Relaxed surfaces of ZrThO4 (Fd-3m)

Miller indices refer to the conventional cell with roughly a = 10.7 Å. A slab's termination, or an adsorbate's site, needn't be the most stable one. Unless it was free, the lattice is the bulk crystal's, which may come from another functional.

A (111) slab (32 O, 8 Th and 8 Zr atoms), relaxed in r2SCAN with the first 24 atoms held:
48
Lattice="7.5762 0 0 -3.7881 6.5611 0 0 0 26.5217" pbc="T T F"
O 5.682 1.094 10.979
O 1.894 0.985 11.056
O -0.094 4.428 11.056
O 3.882 4.428 11.056
Zr 0 0 11.753
Zr 3.788 0 11.753
Zr -1.894 3.281 11.753
Th 1.894 3.281 11.753
O -0.094 2.133 12.449
O 3.882 2.133 12.449
O 1.894 5.576 12.449
O -1.894 5.468 12.526
O -1.894 3.389 13.996
O -3.695 6.507 13.996
O -0.094 6.507 13.996
O 1.894 3.281 14.072
Th 0 2.187 14.846
Th 3.788 2.187 14.846
Zr -1.894 5.468 14.846
Th 1.894 5.468 14.846
O 5.682 1.094 15.619
O 1.894 0.985 15.695
O -0.094 4.428 15.695
O 3.882 4.428 15.695
O -1.894 5.468 7.806
O -0.172 2.088 7.965
O 3.96 2.088 7.965
O 1.894 5.666 7.965
Th 1.894 1.065 8.662
Th -0.025 4.388 8.662
Th 3.813 4.388 8.662
Zr 5.682 1.094 8.883
O 1.894 3.281 9.409
O 3.805 0.01 9.603
O 7.559 0.01 9.603
O 5.682 3.261 9.603
O -1.894 5.468 16.993
O -0.004 2.185 17.202
O 3.792 2.185 17.202
O 1.894 5.472 17.202
Zr 1.894 1.027 17.806
Zr -0.058 4.407 17.806
Zr 3.846 4.407 17.806
Th 5.682 1.094 18.058
O 1.894 3.281 18.49
O -1.894 3.496 18.608
O -3.601 6.453 18.608
O -0.187 6.453 18.608

A (110) slab (48 O, 12 Th and 12 Zr atoms), relaxed in r2SCAN with the first 36 atoms held:
72
Lattice="7.5762 0 0 0 10.7143 0 0 0 26.9842" pbc="T T F"
O 0.094 1.339 11.505
O 3.695 1.339 11.505
O 3.882 9.375 11.505
O 7.483 9.375 11.505
Zr 1.894 2.679 11.598
Th 5.682 2.679 11.598
Th 1.894 8.036 11.598
Zr 5.682 8.036 11.598
O 0.094 4.018 11.692
O 3.695 4.018 11.692
O 3.882 6.696 11.692
O 7.483 6.696 11.692
Th 0 0 13.492
Th 3.788 0 13.492
O 5.682 1.339 13.492
O 1.894 1.472 13.492
O 1.894 4.018 13.492
O 5.682 4.15 13.492
Zr 0 5.357 13.492
Zr 3.788 5.357 13.492
O 1.894 6.564 13.492
O 5.682 6.696 13.492
O 5.682 9.243 13.492
O 1.894 9.375 13.492
O 0.094 4.018 15.293
O 3.695 4.018 15.293
O 3.882 6.696 15.293
O 7.483 6.696 15.293
Zr 1.894 2.679 15.386
Th 5.682 2.679 15.386
Th 1.894 8.036 15.386
Zr 5.682 8.036 15.386
O 0.094 1.339 15.48
O 3.695 1.339 15.48
O 3.882 9.375 15.48
O 7.483 9.375 15.48
O 0.169 3.759 7.812
O 3.619 3.759 7.812
Th 5.682 2.439 7.86
O 0.068 1.087 7.981
O 3.72 1.087 7.981
Zr 1.894 2.588 8.214
O 5.682 3.984 9.604
O 5.682 1.381 9.739
Th 0 5.379 9.695
Th 3.788 5.379 9.695
O 1.894 6.645 9.663
O 1.894 9.705 9.746
O 5.682 9.657 9.692
Zr 3.792 0.018 9.79
Zr 7.572 0.018 9.79
O 1.894 1.487 9.84
O 1.894 3.94 9.812
O 5.682 6.732 9.777
O 1.894 1.487 17.144
Zr 3.792 0.018 17.194
Zr 7.572 0.018 17.194
O 5.682 1.381 17.245
O 1.894 3.94 17.172
O 5.682 6.732 17.207
O 1.894 9.705 17.238
Th 0 5.379 17.289
Th 3.788 5.379 17.289
O 1.894 6.645 17.321
O 5.682 9.657 17.292
O 5.682 3.984 17.38
Zr 1.894 2.588 18.77
O 0.068 1.087 19.003
O 3.72 1.087 19.003
Th 5.682 2.439 19.124
O 0.169 3.759 19.172
O 3.619 3.759 19.172

A (331) slab (80 O, 20 Th and 20 Zr atoms), relaxed in r2SCAN with the first 48 atoms held:
120
Lattice="7.5762 0 0 3.7881 16.5118 0 0 0 27.4171" pbc="T T F"
O 5.682 2.173 11.588
O 1.894 2.301 11.558
O 3.882 10.45 11.679
O 7.483 10.45 11.679
Th 3.788 0.869 11.895
Th 7.576 0.869 11.895
Zr 5.682 9.125 11.895
Th 9.47 9.125 11.895
O 3.882 7.8 12.112
O 7.483 7.8 12.112
O 9.47 15.949 12.233
O 5.682 16.077 12.203
O 3.695 5.193 12.726
O 7.67 5.193 12.726
O 5.682 13.341 12.847
O 9.47 13.47 12.817
Zr 1.894 3.911 13.124
Th 5.682 3.911 13.124
Zr 3.788 12.167 13.124
Zr 7.576 12.167 13.124
O 5.682 10.863 13.432
O 9.47 10.992 13.401
O 3.695 2.629 13.523
O 7.67 2.629 13.523
O 1.894 8.256 14.046
O 5.682 8.385 14.016
O 3.882 0.021 14.137
O 7.483 0.021 14.137
Th 3.788 6.952 14.353
Th 7.576 6.952 14.353
Th 5.682 15.208 14.353
Zr 9.47 15.208 14.353
O 3.695 13.883 14.57
O 7.67 13.883 14.57
O 1.894 5.52 14.691
O 5.682 5.649 14.661
O 3.882 11.276 15.184
O 7.483 11.276 15.184
O 5.682 2.913 15.306
O 1.894 3.042 15.275
Zr 3.788 1.738 15.582
Zr 7.576 1.738 15.582
Zr 5.682 9.994 15.582
Th 9.47 9.994 15.582
O 5.682 0.435 15.89
O 1.894 0.563 15.859
O 3.882 8.712 15.981
O 7.483 8.712 15.981
O 5.682 1.529 7.83
O 1.894 1.853 7.933
O 3.866 9.474 7.929
O 7.498 9.474 7.929
O 9.47 15.61 8.086
Th 1.894 8.153 8.238
Zr 3.931 0.137 8.419
Zr 7.433 0.137 8.419
O 5.682 15.739 8.477
O 3.946 6.943 8.64
O 7.418 6.943 8.64
Zr 5.682 8.193 8.658
O 5.682 12.555 9.039
Th 5.682 3.176 9.295
O 3.604 4.268 9.274
O 7.76 4.268 9.274
O 9.47 12.642 9.26
Th 3.791 11.274 9.406
Th 7.573 11.274 9.406
Zr 1.894 3.041 9.455
O 3.81 1.647 9.728
O 7.554 1.647 9.728
O 9.47 9.909 9.699
O 5.682 9.9 9.864
O 3.58 15.56 10.184
O 7.785 15.56 10.184
O 1.894 7.278 10.284
O 5.682 7.461 10.47
Th 5.682 14.34 10.475
Zr 3.712 5.976 10.588
Zr 7.652 5.976 10.588
Zr 9.47 14.146 10.846
O 5.682 4.954 10.861
O 1.894 4.92 11.074
O 3.741 13.061 11.082
O 7.624 13.061 11.082
O 9.47 14.425 16.397
O 3.601 6.036 16.632
O 7.764 6.036 16.632
O 5.682 14.346 16.576
Zr 1.894 4.64 16.731
Th 3.768 13.045 16.941
Th 7.597 13.045 16.941
O 3.757 3.436 17.028
O 7.607 3.436 17.028
Th 5.682 4.875 16.961
O 5.682 11.659 17.086
O 9.47 11.728 17.275
O 3.784 0.948 17.576
O 7.58 0.948 17.576
O 5.682 9.235 17.571
O 9.47 9.17 17.683
Zr 9.47 16.128 17.828
Zr 3.716 7.813 17.983
Zr 7.648 7.813 17.983
Th 5.682 16.098 18.076
O 5.682 6.814 18.227
O 3.598 14.973 18.35
O 7.767 14.973 18.35
O 1.894 6.908 18.505
O 1.894 3.851 18.799
Zr 5.682 10.62 18.93
O 5.682 3.845 19.08
O 3.946 11.807 19.076
O 7.418 11.807 19.076
Th 3.79 2.55 19.155
Th 7.575 2.55 19.155
Th 9.47 10.58 19.33
O 5.682 1.117 19.409
O 3.848 9.201 19.508
O 7.517 9.201 19.508
O 1.894 1.245 19.682

A (210) slab (80 O, 20 Th and 20 Zr atoms), relaxed in r2SCAN with the first 40 atoms held:
120
Lattice="10.7143 0 0 -5.3571 11.9789 0 0 0 27.5989" pbc="T T F"
Th 2.679 1.198 12.003
Zr 8.036 1.198 12.003
Zr 0 7.187 12.003
Th 5.357 7.187 12.003
O -1.339 11.262 12.542
O 1.339 11.439 12.483
O -1.207 5.391 12.602
O 1.339 5.391 12.602
O 3.886 5.391 12.602
O 6.696 5.391 12.602
O -4.018 11.321 12.72
O 4.018 11.498 12.661
Zr 0 3.594 13.201
Th 5.357 3.594 13.201
Zr -2.679 9.583 13.201
Th 2.679 9.583 13.201
O 1.339 7.668 13.74
O -1.339 7.845 13.681
O 1.207 1.797 13.799
O 4.018 1.797 13.799
O 6.829 1.797 13.799
O 9.375 1.797 13.799
O 4.018 7.727 13.918
O 6.696 7.905 13.859
Zr 0 0 14.398
Th 5.357 0 14.398
Th -2.679 5.989 14.398
Zr 2.679 5.989 14.398
O -1.339 4.074 14.938
O 1.339 4.252 14.879
O -4.018 10.182 14.997
O -1.472 10.182 14.997
O 1.339 10.182 14.997
O 4.15 10.182 14.997
O 6.696 4.133 15.116
O 4.018 4.311 15.057
Th 2.679 2.396 15.596
Zr 8.036 2.396 15.596
Th 0 8.385 15.596
Zr 5.357 8.385 15.596
O 4.302 1.514 7.812
O 3.783 7.096 7.842
O 7.115 1.466 7.958
O -1.755 7.641 8.039
Th -0.283 6.12 8.5
Th -2.288 11.839 8.452
O -1.438 4.242 8.841
Zr 4.864 5.7 8.788
O 6.344 4.106 8.886
O 3.994 10.367 8.868
Zr 2.503 11.864 8.861
O -3.741 10.062 9.024
O 1.35 10.233 9.06
Zr 5.621 2.199 9.166
O 3.777 4.143 9.202
O -1.188 10.117 9.212
O 1.135 4.446 9.317
Th 2.767 8.421 9.403
Th -0.052 2.613 9.681
Zr -2.463 8.545 9.721
O 1.405 0.732 9.858
O 6.425 6.612 9.949
O 1.03 6.984 10.05
O 4.161 0.558 10.235
O 9.276 0.708 10.185
O 6.67 0.522 10.319
O 3.757 6.46 10.359
O -1.476 6.619 10.374
Th 7.849 4.73 10.62
Th 5.447 10.772 10.646
Zr 2.654 4.659 10.933
Zr 0.045 10.652 10.876
O 6.682 2.827 11.302
O 4.064 9.012 11.266
O -3.832 8.976 11.449
O -1.257 8.959 11.431
O 1.217 3.018 11.494
O 9.33 2.983 11.459
O 3.818 3.081 11.508
O 1.271 9.04 11.456
O 1.318 0.505 16.085
O 9.462 0.605 16.1
O 3.969 6.608 16.126
O 6.503 6.652 16.108
O 6.82 0.657 16.224
O 1.447 6.537 16.163
O -1.341 6.607 16.351
O 3.974 0.49 16.47
Zr -2.731 10.68 16.647
Zr 5.322 5.045 16.716
Th 2.683 10.82 16.879
Th 0.012 4.795 16.952
O 6.652 2.913 17.192
O 4.143 3.285 17.337
O 1.408 8.857 17.282
O -3.967 8.977 17.27
O 9.264 2.831 17.407
O 4.132 8.829 17.39
O -1.27 9.363 17.491
O 1.443 2.888 17.678
Th 0.082 1.017 17.905
Zr 2.695 7.076 17.866
Zr 5.57 1.325 18.254
O 6.686 5.258 18.357
Th -2.525 7.228 18.418
O 4.131 5.691 18.515
O -3.871 11.294 18.478
O 1.569 5.454 18.555
O 0.798 11.309 18.613
O 4.092 11.372 18.646
Zr 7.784 3.646 18.679
O -1.425 5.122 18.75
Th 3.099 3.809 19.131
Zr 0.466 9.267 19.057
Th 5.471 9.524 19.092
O 4.069 1.849 19.473
O 2.215 8.308 19.503
O 6.921 2.113 19.594
O -0.846 8.018 19.716
O 6.721 8.038 19.878
